Relaxed surfaces of LuS2 (P4/nmm)

Miller indices refer to the conventional cell with roughly a = 3.8 Å, c = 7.8 Å. A slab's termination, or an adsorbate's site, needn't be the most stable one. Unless it was free, the lattice is the bulk crystal's, which may come from another functional.

A (100) slab (8 Lu and 16 S atoms), relaxed in r2SCAN+rVV10 with the first 12 atoms held:
24
Lattice="3.7822 0 0 0 7.7517 0 0 0 28.4778" pbc="T T F"
S 2.837 0 11.402
S 0.946 2.863 11.402
Lu 0.946 5.635 11.402
S 0.946 0 13.293
Lu 2.837 2.116 13.293
S 2.837 4.889 13.293
S 2.837 0 15.184
S 0.946 2.863 15.184
Lu 0.946 5.635 15.184
S 0.946 0 17.076
Lu 2.837 2.116 17.076
S 2.837 4.889 17.076
S 2.837 7.294 7.225
S 0.946 2.986 7.581
Lu 0.946 5.604 7.888
Lu 2.837 2.257 9.245
S 0.946 0.012 9.583
S 2.837 4.902 9.669
S 0.946 2.85 18.809
S 2.837 7.739 18.894
Lu 0.946 5.495 19.232
Lu 2.837 2.147 20.59
S 2.837 4.766 20.897
S 0.946 0.458 21.253
